Relaxed structures: Ag3Cd2AsO6

In Ag3Cd2AsO6, every Ag atom was replaced by Cu or Au. Each began in the structure of Ag3Cd2AsO6, and the atoms and the lattice relaxed within its symmetry.

Ag3Cd2AsO6 (C2/m), relaxed in r2SCAN+D3(BJ):
{"group": "C2/m", "cell": {"a": 5.569, "b": 9.698, "c": 6.506, "beta": 108.47}, "sites": [["Ag", "2a", 0, 0, 0], ["Ag", "4g", 0, 0.3539, 0], ["As", "2d", 0, 0.5, 0.5], ["Cd", "4h", 0, 0.1669, 0.5], ["O", "4i", 0.1617, 0, 0.3344], ["O", "8j", 0.0754, 0.3611, 0.3336]]}

Cu3Cd2AsO6 (C2/m), relaxed in PBEsol:
{"group": "C2/m", "cell": {"a": 5.58, "b": 9.841, "c": 6.024, "beta": 110.08}, "sites": [["As", "2d", 0, 0.5, 0.5], ["Cd", "4h", 0, 0.1678, 0.5], ["Cu", "2a", 0, 0, 0], ["Cu", "4g", 0, 0.3708, 0], ["O", "4i", 0.1518, 0, 0.32], ["O", "8j", 0.0696, 0.3613, 0.3181]]}

Cu3Cd2AsO6 (C2/m), relaxed in r2SCAN+D3(BJ):
{"group": "C2/m", "cell": {"a": 5.568, "b": 9.784, "c": 6.026, "beta": 110.18}, "sites": [["As", "2d", 0, 0.5, 0.5], ["Cd", "4h", 0, 0.1677, 0.5], ["Cu", "2a", 0, 0, 0], ["Cu", "4g", 0, 0.3697, 0], ["O", "4i", 0.1544, 0, 0.3207], ["O", "8j", 0.0682, 0.3622, 0.3187]]}

Au3Cd2AsO6 (C2/m), relaxed in PBEsol:
{"group": "C2/m", "cell": {"a": 5.618, "b": 9.836, "c": 6.383, "beta": 108.19}, "sites": [["As", "2d", 0, 0.5, 0.5], ["Au", "2a", 0, 0, 0], ["Au", "4g", 0, 0.356, 0], ["Cd", "4h", 0, 0.1669, 0.5], ["O", "4i", 0.1606, 0, 0.3337], ["O", "8j", 0.0793, 0.3593, 0.3336]]}

Au3Cd2AsO6 (C2/m), relaxed in r2SCAN+D3(BJ):
{"group": "C2/m", "cell": {"a": 5.62, "b": 9.791, "c": 6.391, "beta": 108.41}, "sites": [["As", "2d", 0, 0.5, 0.5], ["Au", "2a", 0, 0, 0], ["Au", "4g", 0, 0.3543, 0], ["Cd", "4h", 0, 0.1667, 0.5], ["O", "4i", 0.1637, 0, 0.3349], ["O", "8j", 0.0778, 0.3602, 0.3349]]}

Au3Cd2AsO6 (C2/m), held on the lattice of Ag3Cd2AsO6, relaxed in r2SCAN:
{"group": "C2/m", "cell": {"a": 5.596, "b": 9.756, "c": 6.512, "beta": 108.2}, "sites": [["As", "2d", 0, 0.5, 0.5], ["Au", "2a", 0, 0, 0], ["Au", "4g", 0, 0.3545, 0], ["Cd", "4h", 0, 0.1668, 0.5], ["O", "4i", 0.1625, 0, 0.3337], ["O", "8j", 0.0775, 0.3604, 0.3338]]}

Au3Cd2AsO6 (C2/m), held on the lattice of Ag3Cd2AsO6, relaxed in PBEsol:
{"group": "C2/m", "cell": {"a": 5.579, "b": 9.753, "c": 6.47, "beta": 108.1}, "sites": [["As", "2d", 0, 0.5, 0.5], ["Au", "2a", 0, 0, 0], ["Au", "4g", 0, 0.3554, 0], ["Cd", "4h", 0, 0.1669, 0.5], ["O", "4i", 0.1591, 0, 0.3323], ["O", "8j", 0.0786, 0.3591, 0.3322]]}

Au3Cd2AsO6 (C2/m), held on the lattice of Ag3Cd2AsO6, relaxed in r2SCAN+D3(BJ):
{"group": "C2/m", "cell": {"a": 5.569, "b": 9.698, "c": 6.505, "beta": 108.45}, "sites": [["As", "2d", 0, 0.5, 0.5], ["Au", "2a", 0, 0, 0], ["Au", "4g", 0, 0.3536, 0], ["Cd", "4h", 0, 0.1667, 0.5], ["O", "4i", 0.1613, 0, 0.3335], ["O", "8j", 0.0764, 0.3601, 0.3334]]}
